Relaxed crystal structures

Y5Pt2Bi (I4/mcm), relaxed in r2SCAN:
{"group": "I4/mcm", "cell": {"a": 7.843, "c": 13.654}, "sites": [["Y", "4c", 0, 0, 0], ["Y", "16l", 0.1555, 0.6555, 0.1361], ["Pt", "8h", 0.3609, 0.8609, 0], ["Bi", "4a", 0, 0, 0.25]]}

Tb5Au2Bi (I4/mcm), relaxed in r2SCAN:
{"group": "I4/mcm", "cell": {"a": 8.133, "c": 13.115}, "sites": [["Tb", "4c", 0, 0, 0], ["Tb", "16l", 0.1539, 0.6539, 0.1403], ["Au", "8h", 0.3621, 0.8621, 0], ["Bi", "4a", 0, 0, 0.25]]}

Dy5Au2Sb (I4/mcm), relaxed in r2SCAN:
{"group": "I4/mcm", "cell": {"a": 8.041, "c": 12.94}, "sites": [["Dy", "4c", 0, 0, 0], ["Dy", "16l", 0.1556, 0.6556, 0.142], ["Au", "8h", 0.363, 0.863, 0], ["Sb", "4a", 0, 0, 0.25]]}

Sc5Pt2Sb (I4/mcm), relaxed in r2SCAN:
{"group": "I4/mcm", "cell": {"a": 7.233, "c": 12.905}, "sites": [["Sc", "4c", 0, 0, 0], ["Sc", "16l", 0.155, 0.655, 0.1413], ["Pt", "8h", 0.3596, 0.8596, 0], ["Sb", "4a", 0, 0, 0.25]]}

Tb5Cu2Bi (I4/mcm), relaxed in r2SCAN:
{"group": "I4/mcm", "cell": {"a": 7.971, "c": 12.957}, "sites": [["Tb", "4c", 0, 0, 0], ["Tb", "16l", 0.1529, 0.6529, 0.1392], ["Cu", "8h", 0.368, 0.868, 0], ["Bi", "4a", 0, 0, 0.25]]}

Tb5Ag2Bi (I4/mcm), relaxed in r2SCAN:
{"group": "I4/mcm", "cell": {"a": 8.174, "c": 13.11}, "sites": [["Tb", "4c", 0, 0, 0], ["Tb", "16l", 0.153, 0.653, 0.1452], ["Ag", "8h", 0.3649, 0.8649, 0], ["Bi", "4a", 0, 0, 0.25]]}

Sc5Au2Sb (I4/mcm), relaxed in r2SCAN:
{"group": "I4/mcm", "cell": {"a": 7.605, "c": 12.089}, "sites": [["Sc", "4c", 0, 0, 0], ["Sc", "16l", 0.1557, 0.6557, 0.1425], ["Au", "8h", 0.3623, 0.8623, 0], ["Sb", "4a", 0, 0, 0.25]]}

Sc5Cu2Sb (I4/mcm), relaxed in r2SCAN:
{"group": "I4/mcm", "cell": {"a": 7.39, "c": 11.988}, "sites": [["Sc", "4c", 0, 0, 0], ["Sc", "16l", 0.1558, 0.6558, 0.14], ["Cu", "8h", 0.3696, 0.8696, 0], ["Sb", "4a", 0, 0, 0.25]]}

Sc5Cu2Sb (I4/mcm), relaxed in PBEsol:
{"group": "I4/mcm", "cell": {"a": 7.307, "c": 11.889}, "sites": [["Sc", "4c", 0, 0, 0], ["Sc", "16l", 0.1559, 0.6559, 0.1411], ["Cu", "8h", 0.3697, 0.8697, 0], ["Sb", "4a", 0, 0, 0.25]]}

Sc5Pt2Sb (I4/mcm), relaxed in PBEsol:
{"group": "I4/mcm", "cell": {"a": 7.187, "c": 12.711}, "sites": [["Sc", "4c", 0, 0, 0], ["Sc", "16l", 0.1561, 0.6561, 0.1419], ["Pt", "8h", 0.3609, 0.8609, 0], ["Sb", "4a", 0, 0, 0.25]]}
